Relaxed structures from a DFT study of Si substituting for Co at the coincidence interface of B20 CoSi(001) with Ti(0001)

They can include metastable forms and reference structures, such as a clean host or a free molecule. Learned potentials proposed many of the starting structures, and made any amorphous part.

A periodic cell (Co71Si73Ti60), relaxed in r2SCAN with the first 39 atoms held:
204
Lattice="8.7644 0 0 -4.3822 13.1466 0 -0.5568 0.8516 22.4265" pbc="T T T"
Ti 0.111 4.222 18.52
Ti 4.551 6.603 18.522
Ti 4.428 11.947 18.452
Ti 4.497 1.356 18.684
Ti 0.084 9.249 18.672
Ti 2.911 4.484 18.986
Ti -1.334 6.698 18.956
Ti -2.708 9.281 19.018
Ti 7.466 1.507 19.138
Ti 1.796 1.921 19.108
Ti 3.014 9.566 19.143
Ti 6.134 4.07 19.152
Ti 1.827 7.018 19.178
Ti 1.752 12.111 19.162
Ti -1.797 12.254 19.228
Si -0.18 3.221 20.836
Si 4.22 3.202 20.804
Co 0.727 5.451 20.755
Co 5.112 5.558 20.763
Si 4.209 7.787 20.784
Co 0.681 0.978 20.904
Co 5.21 1.097 20.881
Si -0.12 7.792 20.871
Co 0.829 9.996 20.851
Co 5.079 10.062 20.914
Si 4.046 12.08 20.899
Si -0.081 12.095 21.037
Si 2.914 1.052 21.503
Si -1.48 5.448 21.462
Si 2.891 5.506 21.492
Si -1.456 9.915 21.501
Co 2.01 3.299 21.65
Co -2.36 7.752 21.628
Co 6.377 3.297 21.727
Co 2.012 7.764 21.725
Si 7.277 1.048 21.767
Si 2.903 9.891 21.763
Co -2.349 12.098 21.817
Co 1.991 12.1 21.922
Co 0.377 5.923 0.53
Co 4.765 5.952 0.515
Co 0.413 1.549 0.604
Co 4.75 1.526 0.56
Si 1.259 3.788 0.568
Si 5.628 3.798 0.574
Si 1.247 8.175 0.647
Si 5.659 8.191 0.615
Co 0.371 10.281 0.667
Co 4.774 10.352 0.68
Si -3.114 12.544 0.71
Si 1.232 12.562 0.728
Si 2.629 1.604 1.42
Co 3.501 3.742 1.447
Si -1.764 5.972 1.357
Si 2.629 5.966 1.398
Si 7.001 1.612 1.455
Co -0.879 3.741 1.464
Co -0.89 8.114 1.494
Co 3.51 8.115 1.517
Si -1.754 10.354 1.487
Si 2.631 10.358 1.546
Co -0.886 12.52 1.551
Co 3.501 12.522 1.582
Co 1.307 4.661 2.74
Co 5.684 4.668 2.732
Co 1.308 0.312 2.818
Co 5.682 0.31 2.82
Si 0.434 2.443 2.824
Si 4.808 2.442 2.818
Si 0.429 6.791 2.792
Si 4.826 6.796 2.799
Co 1.299 9.031 2.8
Co 5.685 9.039 2.792
Si 0.43 11.2 2.87
Si 4.826 11.206 2.88
Si -0.94 4.624 3.607
Si 3.451 4.62 3.609
Si -0.934 9 3.638
Si 3.444 0.262 3.674
Si 7.824 0.265 3.688
Co 2.581 2.492 3.691
Co 6.954 2.495 3.695
Co 2.574 6.85 3.663
Co -1.81 6.851 3.663
Si 3.456 9 3.655
Co -1.804 11.259 3.718
Co 2.571 11.26 3.732
Co 0.381 5.94 4.939
Co 4.771 5.941 4.949
Co 0.384 1.589 4.992
Co 4.769 1.585 4.993
Si 1.255 3.808 5.007
Si 5.637 3.81 5.017
Si 1.259 8.183 4.995
Si 5.642 8.183 5.008
Co 0.382 10.337 4.988
Co 4.771 10.342 4.991
Si -3.12 12.595 5.056
Si 1.256 12.593 5.058
Si -1.763 5.997 5.812
Si 2.635 5.99 5.797
Si -1.755 10.405 5.846
Si 2.642 10.398 5.846
Si 2.627 1.638 5.863
Si 7.005 1.639 5.868
Co -0.887 3.761 5.885
Co 3.503 3.76 5.883
Co 3.502 8.138 5.853
Co -0.89 8.152 5.851
Co -0.886 12.553 5.918
Co 3.496 12.554 5.921
Co 1.321 4.696 7.133
Si 0.442 6.843 7.142
Co -3.07 9.074 7.133
Co 1.327 9.075 7.118
Co 1.317 0.334 7.199
Co 5.706 0.324 7.206
Co 5.684 4.688 7.161
Si 4.817 6.84 7.222
Si 0.441 11.234 7.22
Si 4.829 11.246 7.235
Si 0.434 2.465 7.261
Si 4.819 2.46 7.276
Si -0.96 4.652 8.006
Si 3.472 4.662 8.02
Co -1.82 6.918 8.021
Co 2.612 6.89 8.014
Si -0.939 9.03 7.976
Si 3.482 9.023 7.991
Co 2.591 2.513 8.111
Co 6.954 2.527 8.148
Co -1.81 11.283 8.088
Co 2.58 11.251 8.075
Si -0.93 13.41 8.085
Si 3.456 13.404 8.094
Co 0.364 5.98 9.218
Si 1.323 8.205 9.315
Co 0.374 10.305 9.3
Co 4.766 10.31 9.333
Co 4.761 1.55 9.434
Co 0.378 1.6 9.426
Si 1.252 3.871 9.446
Co 4.768 5.996 9.396
Si 1.274 12.519 9.508
Si 5.642 3.797 9.618
Si 5.643 8.195 9.576
Si -3.075 12.609 9.583
Si -1.729 6.09 10.143
Co 3.439 3.901 10.24
Si 2.47 6.006 10.158
Co -0.762 8.142 10.169
Si -1.788 10.247 10.19
Si 2.499 10.34 10.249
Si 2.607 1.611 10.294
Si 6.961 1.636 10.3
Co -0.86 3.83 10.307
Co 3.522 12.431 10.279
Co -0.865 12.497 10.317
Si 4.314 7.182 11.441
Ti 4.478 9.557 11.697
Ti 1.737 8.193 11.82
Ti 0.078 5.646 11.943
Ti -0.029 0.59 12.009
Ti 1.357 3.116 12.02
Ti 5.635 5.097 11.965
Ti 0.057 10.732 11.991
Ti 1.272 13.325 12.032
Ti 4.47 2.659 12.056
Ti -2.814 11.527 12.153
Ti -1.632 8.261 12.282
Ti 7.358 3.071 12.537
Ti 2.845 5.465 12.591
Ti -1.378 13.6 12.603
Ti 2.82 11.242 12.668
Ti 4.651 6.863 14.222
Ti -1.507 6.271 14.253
Ti 1.148 6.815 14.293
Ti 2.894 8.992 14.283
Ti -3.102 9.49 14.302
Ti 7.263 1.038 14.36
Ti 1.211 1.494 14.37
Ti 2.959 3.589 14.374
Ti 5.569 4.088 14.422
Ti -1.392 11.634 14.468
Ti 1.153 12.042 14.491
Ti 0.265 4.186 14.575
Ti 0.226 9.446 14.638
Ti -4.118 12.059 14.681
Ti 4.624 1.493 14.775
Ti 2.895 5.699 16.299
Ti 7.219 3.011 16.488
Ti -1.568 8.246 16.45
Ti 2.78 10.88 16.46
Ti -1.583 13.539 16.608
Ti 1.86 3.098 16.724
Ti 6.22 5.621 16.685
Ti 0.198 6.139 16.722
Ti 1.828 8.319 16.721
Ti 4.478 8.68 16.699
Ti 0.181 0.897 16.796
Ti -2.559 10.868 16.779
Ti 1.9 13.545 16.816
Ti 4.51 3.468 16.887
Ti 0.103 11.384 16.933

A periodic cell (Co72Si72Ti60), relaxed in r2SCAN with the first 39 atoms held:
204
Lattice="8.7644 0 0 -4.3822 13.1466 0 -0.5568 0.8516 22.4265" pbc="T T T"
Ti 0.111 4.222 18.52
Ti 4.551 6.603 18.522
Ti 4.428 11.947 18.452
Ti 4.497 1.356 18.684
Ti 0.084 9.249 18.672
Ti 2.911 4.484 18.986
Ti -1.334 6.698 18.956
Ti -2.708 9.281 19.018
Ti 7.466 1.507 19.138
Ti 1.796 1.921 19.108
Ti 3.014 9.566 19.143
Ti 6.134 4.07 19.152
Ti 1.827 7.018 19.178
Ti 1.752 12.111 19.162
Ti -1.797 12.254 19.228
Si -0.18 3.221 20.836
Si 4.22 3.202 20.804
Co 0.727 5.451 20.755
Co 5.112 5.558 20.763
Si 4.209 7.787 20.784
Co 0.681 0.978 20.904
Co 5.21 1.097 20.881
Si -0.12 7.792 20.871
Co 0.829 9.996 20.851
Co 5.079 10.062 20.914
Si 4.046 12.08 20.899
Si -0.081 12.095 21.037
Si 2.914 1.052 21.503
Si -1.48 5.448 21.462
Si 2.891 5.506 21.492
Si -1.456 9.915 21.501
Co 2.01 3.299 21.65
Co -2.36 7.752 21.628
Co 6.377 3.297 21.727
Co 2.012 7.764 21.725
Si 7.277 1.048 21.767
Si 2.903 9.891 21.763
Co -2.349 12.098 21.817
Co 1.991 12.1 21.922
Co 0.381 5.926 0.531
Co 4.769 5.954 0.516
Co 4.754 1.529 0.561
Co 0.416 1.552 0.605
Si 1.264 3.791 0.57
Si 5.632 3.801 0.576
Si 1.251 8.178 0.649
Si 5.664 8.195 0.617
Co 0.375 10.284 0.669
Co 4.777 10.354 0.681
Si -3.109 12.548 0.712
Si 1.236 12.566 0.73
Si 2.634 1.61 1.422
Co 3.506 3.747 1.45
Si -1.758 5.977 1.358
Si 2.635 5.971 1.4
Si 7.007 1.617 1.456
Co -0.874 3.745 1.467
Co -0.885 8.119 1.496
Co 3.515 8.121 1.518
Si -1.749 10.36 1.489
Si 2.637 10.364 1.547
Co -0.882 12.526 1.554
Co 3.506 12.527 1.585
Co 1.316 4.668 2.743
Co 5.694 4.675 2.735
Co 1.316 0.319 2.821
Co 5.69 0.318 2.822
Si 0.443 2.451 2.827
Si 4.817 2.45 2.82
Si 0.438 6.798 2.793
Si 4.836 6.804 2.801
Co 1.307 9.038 2.802
Co 5.694 9.046 2.794
Si 0.437 11.208 2.872
Si 4.835 11.214 2.883
Si -0.928 4.633 3.61
Si 3.463 4.63 3.613
Si -0.925 9.011 3.641
Si 3.452 0.273 3.677
Si 7.835 0.275 3.692
Co 2.59 2.503 3.694
Co 6.964 2.505 3.699
Co -1.799 6.862 3.666
Co 2.585 6.859 3.664
Si 3.466 9.011 3.656
Co -1.796 11.269 3.723
Co 2.581 11.27 3.734
Co 0.397 5.95 4.941
Co 0.397 1.601 4.999
Co 4.78 1.598 4.997
Si 1.269 3.82 5.015
Si 5.652 3.822 5.023
Co 4.789 5.953 4.952
Si 1.273 8.194 4.997
Si 5.66 8.2 5.015
Co 0.39 10.349 4.99
Co 4.785 10.353 4.998
Si -3.111 12.606 5.064
Si 1.268 12.606 5.059
Si -1.74 6.012 5.814
Si 2.651 6.003 5.795
Si 2.658 10.414 5.848
Si 2.638 1.654 5.869
Si 7.022 1.654 5.872
Co -0.868 3.777 5.897
Co 3.518 3.775 5.888
Co -0.873 8.166 5.857
Co 3.516 8.158 5.852
Si -1.748 10.418 5.854
Co -0.878 12.568 5.921
Co 3.511 12.566 5.928
Co 1.339 4.714 7.146
Co 1.341 9.099 7.113
Co 1.329 0.348 7.208
Co 5.716 0.343 7.205
Co 5.725 4.706 7.166
Si 0.464 6.855 7.153
Si 4.848 6.862 7.204
Co -3.064 9.093 7.154
Si 0.452 11.254 7.215
Si 0.456 2.486 7.278
Si 4.84 2.483 7.276
Si 4.834 11.257 7.268
Si -0.911 4.678 8.028
Si 3.481 4.682 8.021
Co -1.784 6.937 8.027
Co 2.635 6.909 7.993
Si -0.926 9.05 7.975
Si 3.498 9.038 8
Co 2.609 2.542 8.121
Co 6.982 2.544 8.149
Co -1.809 11.305 8.098
Co 2.599 11.262 8.078
Si -0.923 13.429 8.086
Si 3.475 13.429 8.094
Co 0.442 6.023 9.263
Co 4.829 5.971 9.314
Si 1.358 8.244 9.288
Co 0.375 10.336 9.291
Co 0.405 1.619 9.439
Co 4.77 1.576 9.434
Co 4.753 10.301 9.408
Si 1.311 3.924 9.502
Si 1.269 12.56 9.467
Si 5.681 3.808 9.612
Si 5.654 8.153 9.604
Si -3.076 12.613 9.638
Si -1.689 6.103 10.139
Si 2.656 6.155 10.198
Co -0.726 8.17 10.18
Si -1.781 10.248 10.168
Si 2.629 1.639 10.28
Si 6.981 1.646 10.305
Co -0.827 3.838 10.305
Co 3.484 3.946 10.267
Si 2.447 10.411 10.269
Co -0.851 12.499 10.323
Co 3.49 12.472 10.261
Co 4.436 7.11 11.499
Ti 4.226 9.147 11.653
Ti 1.489 8.156 11.816
Ti 5.607 5.173 11.939
Ti -0.008 0.562 12.026
Ti 4.502 2.654 12.04
Ti 0.07 5.587 11.959
Ti -0.017 10.715 12.018
Ti 1.296 13.295 12.016
Ti 1.404 3.071 12.055
Ti -3.04 11.325 12.102
Ti -1.713 8.189 12.218
Ti 7.371 3.073 12.54
Ti -1.418 13.534 12.529
Ti 2.885 5.589 12.656
Ti 2.904 11.166 12.693
Ti -1.507 6.256 14.24
Ti 7.243 1.016 14.343
Ti 1.106 6.79 14.313
Ti 2.844 8.901 14.264
Ti -3.174 9.462 14.262
Ti 1.211 1.488 14.363
Ti 2.958 3.6 14.36
Ti 5.58 4.066 14.402
Ti -1.456 11.588 14.419
Ti 1.116 12.002 14.445
Ti 4.676 6.796 14.467
Ti 0.257 4.168 14.593
Ti 4.606 1.475 14.74
Ti 0.184 9.422 14.657
Ti -4.127 12.063 14.725
Ti 2.849 5.685 16.333
Ti 2.748 10.867 16.45
Ti 7.211 2.985 16.487
Ti -1.609 8.229 16.457
Ti -1.589 13.522 16.597
Ti 1.86 3.084 16.72
Ti 6.243 5.593 16.695
Ti 0.19 6.144 16.737
Ti 1.826 8.313 16.734
Ti 4.468 8.712 16.723
Ti 0.177 0.896 16.799
Ti -2.554 10.864 16.776
Ti 1.891 13.528 16.801
Ti 4.505 3.469 16.871
Ti 0.09 11.381 16.918

A periodic cell (Co71Si73Ti60), relaxed in r2SCAN with the first 39 atoms held:
204
Lattice="8.7644 0 0 -4.3822 13.1466 0 -0.5568 0.8516 22.4265" pbc="T T T"
Ti 0.111 4.222 18.52
Ti 4.551 6.603 18.522
Ti 4.428 11.947 18.452
Ti 4.497 1.356 18.684
Ti 0.084 9.249 18.672
Ti 2.911 4.484 18.986
Ti -1.334 6.698 18.956
Ti -2.708 9.281 19.018
Ti 7.466 1.507 19.138
Ti 1.796 1.921 19.108
Ti 3.014 9.566 19.143
Ti 6.134 4.07 19.152
Ti 1.827 7.018 19.178
Ti 1.752 12.111 19.162
Ti -1.797 12.254 19.228
Si -0.18 3.221 20.836
Si 4.22 3.202 20.804
Co 0.727 5.451 20.755
Co 5.112 5.558 20.763
Si 4.209 7.787 20.784
Co 0.681 0.978 20.904
Co 5.21 1.097 20.881
Si -0.12 7.792 20.871
Co 0.829 9.996 20.851
Co 5.079 10.062 20.914
Si 4.046 12.08 20.899
Si -0.081 12.095 21.037
Si 2.914 1.052 21.503
Si -1.48 5.448 21.462
Si 2.891 5.506 21.492
Si -1.456 9.915 21.501
Co 2.01 3.299 21.65
Co -2.36 7.752 21.628
Co 6.377 3.297 21.727
Co 2.012 7.764 21.725
Si 7.277 1.048 21.767
Si 2.903 9.891 21.763
Co -2.349 12.098 21.817
Co 1.991 12.1 21.922
Co 0.371 5.914 0.529
Co 4.759 5.943 0.515
Co 0.408 1.539 0.604
Co 4.745 1.516 0.559
Si 1.252 3.777 0.566
Si 5.62 3.787 0.573
Si 1.241 8.164 0.648
Si 5.652 8.18 0.617
Co 0.366 10.272 0.667
Co 4.769 10.342 0.682
Si -3.12 12.532 0.711
Si 1.226 12.55 0.729
Si 2.621 1.585 1.419
Co 3.494 3.725 1.444
Si -1.772 5.956 1.356
Si 2.62 5.95 1.398
Si 6.992 1.594 1.454
Co -0.887 3.723 1.462
Co -0.896 8.098 1.493
Co 3.502 8.099 1.517
Si -1.762 10.336 1.487
Si 2.624 10.341 1.546
Co -0.893 12.501 1.552
Co 3.494 12.504 1.583
Co 1.293 4.637 2.738
Co 5.671 4.645 2.73
Co 1.297 0.285 2.82
Co 5.672 0.286 2.824
Si 0.419 2.416 2.823
Si 4.795 2.417 2.818
Si 0.416 6.768 2.792
Si 4.812 6.773 2.802
Co 1.289 9.01 2.802
Co 5.673 9.016 2.795
Si 0.419 11.176 2.874
Si 4.814 11.179 2.886
Si -0.958 4.593 3.603
Si 3.435 4.59 3.604
Si -0.949 8.971 3.64
Si 3.431 0.226 3.675
Si 7.81 0.229 3.692
Co 2.567 2.457 3.688
Co 6.938 2.462 3.697
Co -1.824 6.822 3.664
Co 2.56 6.82 3.667
Si 3.443 8.97 3.661
Co -1.817 11.226 3.724
Co 2.562 11.229 3.738
Co 0.362 5.9 4.936
Co 4.752 5.903 4.947
Co 0.363 1.544 4.988
Co 4.752 1.545 4.993
Si 1.232 3.766 4.999
Si 5.616 3.772 5.017
Si 1.242 8.149 4.993
Si 5.624 8.146 5.015
Co 0.363 10.304 4.989
Co 4.756 10.304 5.002
Si -3.143 12.547 5.062
Si 1.241 12.552 5.062
Si 2.604 1.578 5.848
Si -1.792 5.95 5.806
Si 2.611 5.942 5.797
Co -0.909 8.113 5.849
Si 6.985 1.591 5.869
Co -0.911 3.716 5.875
Co 3.479 3.709 5.858
Co 3.485 8.1 5.863
Si -1.777 10.36 5.856
Si 2.625 10.361 5.853
Co -0.905 12.501 5.916
Co 3.485 12.501 5.938
Co 1.286 4.627 7.138
Si 0.415 6.785 7.126
Co 1.296 9.041 7.111
Co 1.29 0.273 7.202
Co 5.643 4.637 7.172
Si 4.774 6.774 7.228
Co 5.664 9.026 7.156
Si 0.426 11.193 7.234
Co 1.314 13.419 7.21
Si 0.4 2.399 7.25
Si 4.793 2.416 7.284
Si 4.806 11.187 7.292
Si -0.993 4.584 7.99
Si 3.41 4.567 7.988
Co 2.56 6.808 7.992
Co -1.842 6.86 8.005
Si -0.967 8.985 7.978
Si 3.456 8.993 7.998
Co 2.559 2.439 8.069
Co -1.828 11.228 8.111
Co 2.579 11.195 8.107
Si -0.95 13.353 8.072
Si 3.444 13.358 8.114
Co 6.938 2.467 8.152
Co 0.304 5.923 9.213
Si 1.235 8.201 9.256
Co 0.348 10.26 9.319
Co 0.397 1.549 9.44
Co 4.787 1.474 9.407
Si 1.232 3.814 9.433
Co 4.59 5.822 9.418
Co 4.776 10.273 9.44
Si 5.645 8.117 9.499
Si 1.27 12.454 9.519
Si 5.594 3.715 9.69
Si -3.097 12.528 9.673
Si -1.804 5.99 10.101
Co 3.438 8.071 10.106
Si 2.666 1.539 10.222
Co -0.827 8.044 10.193
Si -1.767 10.187 10.211
Si 6.985 1.581 10.33
Co -0.899 3.782 10.284
Si 2.253 6.238 10.257
Si 2.534 10.239 10.301
Co 3.472 12.402 10.318
Co -0.87 12.454 10.31
Si 3.401 4.31 10.844
Ti 0.137 5.644 11.916
Ti 1.398 8.333 11.895
Ti 4.672 2.597 12.028
Ti 1.401 3.014 11.954
Ti 0.138 10.794 11.977
Ti 1.292 13.29 12.04
Ti 0.034 0.499 12.08
Ti 5.584 5.333 12.054
Ti 4.484 8.444 12.087
Ti -3.049 11.188 12.132
Ti -1.402 8.529 12.426
Ti 7.409 3.189 12.525
Ti -1.425 13.563 12.498
Ti 3.002 11.152 12.631
Ti 3 6.088 12.656
Ti 2.988 3.765 14.194
Ti -1.463 6.347 14.207
Ti 7.248 1.102 14.312
Ti 1.15 6.88 14.334
Ti 2.902 8.983 14.286
Ti -3.142 9.507 14.35
Ti 1.246 1.588 14.351
Ti 5.619 4.136 14.409
Ti -1.42 11.639 14.389
Ti 1.181 12.065 14.45
Ti 0.298 4.249 14.593
Ti 4.595 1.555 14.715
Ti 4.722 6.872 14.656
Ti 0.242 9.495 14.671
Ti -4.122 12.143 14.714
Ti 2.851 5.7 16.359
Ti 7.236 3.019 16.482
Ti -1.571 8.262 16.455
Ti 2.77 10.911 16.473
Ti -1.573 13.554 16.587
Ti 1.881 3.117 16.675
Ti 6.293 5.622 16.708
Ti 0.221 6.176 16.743
Ti 0.193 0.928 16.798
Ti 4.513 3.508 16.84
Ti 1.861 8.344 16.756
Ti 4.497 8.768 16.799
Ti -2.525 10.917 16.784
Ti 1.902 13.571 16.789
Ti 0.109 11.415 16.912

A periodic cell (Co71Si73Ti60), relaxed in r2SCAN with the first 39 atoms held:
204
Lattice="8.7644 0 0 -4.3822 13.1466 0 -0.5568 0.8516 22.4265" pbc="T T T"
Ti 0.111 4.222 18.52
Ti 4.551 6.603 18.522
Ti 4.428 11.947 18.452
Ti 4.497 1.356 18.684
Ti 0.084 9.249 18.672
Ti 2.911 4.484 18.986
Ti -1.334 6.698 18.956
Ti -2.708 9.281 19.018
Ti 7.466 1.507 19.138
Ti 1.796 1.921 19.108
Ti 3.014 9.566 19.143
Ti 6.134 4.07 19.152
Ti 1.827 7.018 19.178
Ti 1.752 12.111 19.162
Ti -1.797 12.254 19.228
Si -0.18 3.221 20.836
Si 4.22 3.202 20.804
Co 0.727 5.451 20.755
Co 5.112 5.558 20.763
Si 4.209 7.787 20.784
Co 0.681 0.978 20.904
Co 5.21 1.097 20.881
Si -0.12 7.792 20.871
Co 0.829 9.996 20.851
Co 5.079 10.062 20.914
Si 4.046 12.08 20.899
Si -0.081 12.095 21.037
Si 2.914 1.052 21.503
Si -1.48 5.448 21.462
Si 2.891 5.506 21.492
Si -1.456 9.915 21.501
Co 2.01 3.299 21.65
Co -2.36 7.752 21.628
Co 6.377 3.297 21.727
Co 2.012 7.764 21.725
Si 7.277 1.048 21.767
Si 2.903 9.891 21.763
Co -2.349 12.098 21.817
Co 1.991 12.1 21.922
Co 0.374 5.918 0.53
Co 4.762 5.946 0.515
Co 0.411 1.54 0.605
Co 4.747 1.517 0.56
Si 1.255 3.78 0.566
Si 5.622 3.79 0.572
Si 1.244 8.17 0.649
Si 5.656 8.185 0.617
Co 0.368 10.276 0.669
Co 4.771 10.346 0.684
Si -3.118 12.534 0.713
Si 1.227 12.552 0.731
Si 2.623 1.589 1.42
Co 3.496 3.729 1.444
Si -1.768 5.962 1.355
Si 2.624 5.957 1.397
Si 6.995 1.596 1.453
Co -0.884 3.727 1.461
Co -0.894 8.107 1.496
Co 3.505 8.108 1.519
Si -1.759 10.343 1.49
Si 2.627 10.347 1.548
Co -0.892 12.505 1.556
Co 3.497 12.507 1.584
Co 1.299 4.644 2.736
Co 5.675 4.652 2.727
Co 1.301 0.29 2.825
Co 5.674 0.289 2.826
Si 0.425 2.421 2.822
Si 4.798 2.421 2.815
Si 0.423 6.779 2.788
Si 4.819 6.784 2.797
Co 1.293 9.021 2.808
Co 5.678 9.028 2.799
Si 0.422 11.182 2.88
Si 4.819 11.187 2.891
Si -0.95 4.604 3.596
Si 3.441 4.599 3.603
Si -0.941 8.985 3.646
Si 3.433 0.234 3.681
Si 7.815 0.236 3.69
Co 2.572 2.463 3.691
Co 6.944 2.467 3.691
Co -1.818 6.838 3.659
Co 2.566 6.836 3.663
Si 3.448 8.984 3.664
Co -1.81 11.234 3.734
Co 2.566 11.235 3.745
Co 0.37 5.918 4.927
Co 4.761 5.921 4.94
Co 0.374 1.551 4.994
Co 4.758 1.553 4.994
Si 1.243 3.78 4.989
Si 5.62 3.785 5.002
Si 1.253 8.168 5.004
Si 5.634 8.168 5.017
Co 0.372 10.319 5.009
Co 4.761 10.318 5.016
Si -3.132 12.555 5.071
Si 1.237 12.557 5.065
Si -1.776 5.969 5.791
Si 2.623 5.962 5.783
Si 2.61 1.594 5.863
Si 6.979 1.604 5.851
Co -0.902 3.729 5.86
Co 3.49 3.724 5.87
Co -0.902 8.135 5.857
Co 3.491 8.128 5.871
Si -1.77 10.376 5.875
Si 2.632 10.372 5.872
Co -0.903 12.516 5.939
Co 3.485 12.498 5.929
Co 1.298 4.651 7.108
Co 5.674 4.652 7.143
Si 0.422 6.798 7.119
Co 1.321 9.062 7.141
Si 0.433 2.439 7.231
Si 4.802 6.801 7.189
Co -3.102 9.05 7.174
Co -3.094 13.418 7.226
Co 1.294 13.417 7.222
Si 4.807 2.425 7.264
Si 0.432 11.198 7.261
Si 4.8 11.189 7.315
Si -0.973 4.613 7.972
Si 3.443 4.613 8.002
Co 2.571 6.803 7.971
Co -1.825 6.879 7.99
Si -0.959 8.996 7.996
Si 3.46 8.984 8.04
Si 3.45 13.448 7.989
Co 2.582 2.477 8.093
Co 6.946 2.491 8.122
Co -1.833 11.231 8.147
Si -0.955 13.384 8.101
Co 2.606 11.287 8.247
Co 0.334 5.928 9.205
Co 4.759 5.917 9.315
Si 1.242 8.103 9.279
Co 0.363 10.239 9.344
Co 0.345 1.556 9.409
Si 1.242 3.83 9.399
Co 4.742 1.562 9.453
Si 5.655 8.117 9.514
Co 4.696 10.295 9.527
Si 1.116 12.505 9.488
Si 5.624 3.801 9.594
Si -3.054 12.573 9.65
Si -1.757 6.009 10.101
Co 3.434 7.934 10.133
Si 2.405 5.933 10.188
Co -0.819 8.056 10.209
Si 2.582 1.635 10.295
Si 6.942 1.744 10.32
Co -0.851 3.811 10.28
Co 3.423 3.882 10.255
Si -1.775 10.199 10.251
Si 2.455 9.985 10.394
Si 3.412 12.171 10.358
Co -0.921 12.509 10.352
Ti 0.161 0.693 11.877
Ti 5.462 5.328 11.937
Ti 1.351 8.173 11.934
Ti 4.568 2.675 12.028
Ti 1.42 3.19 12.011
Ti 0.086 5.64 11.96
Ti 0.188 10.779 11.975
Ti 1.469 13.308 11.964
Ti 4.427 8.449 12.095
Ti -3.021 11.268 12.15
Ti -1.432 8.543 12.43
Ti 7.374 3.207 12.527
Ti -1.332 13.562 12.547
Ti 2.94 5.857 12.611
Ti 3.033 11.079 12.683
Ti -1.516 6.344 14.182
Ti 7.306 1.087 14.303
Ti 1.263 1.561 14.332
Ti 2.988 3.713 14.296
Ti 1.135 6.826 14.344
Ti 2.864 8.943 14.315
Ti -3.183 9.502 14.336
Ti 5.596 4.152 14.377
Ti -1.409 11.608 14.405
Ti 1.191 12.062 14.427
Ti 0.28 4.23 14.6
Ti 4.656 6.845 14.607
Ti 4.654 1.55 14.713
Ti 0.238 9.471 14.664
Ti -4.1 12.142 14.711
Ti 2.836 5.692 16.379
Ti -1.583 8.26 16.441
Ti 7.225 3.012 16.467
Ti 2.775 10.9 16.46
Ti -1.558 13.55 16.565
Ti 1.874 3.1 16.698
Ti 6.273 5.623 16.691
Ti 0.198 6.168 16.742
Ti 0.197 0.916 16.782
Ti 1.849 8.336 16.762
Ti 4.49 8.752 16.794
Ti -2.522 10.908 16.788
Ti 1.911 13.562 16.784
Ti 4.516 3.5 16.854
Ti 0.116 11.409 16.909
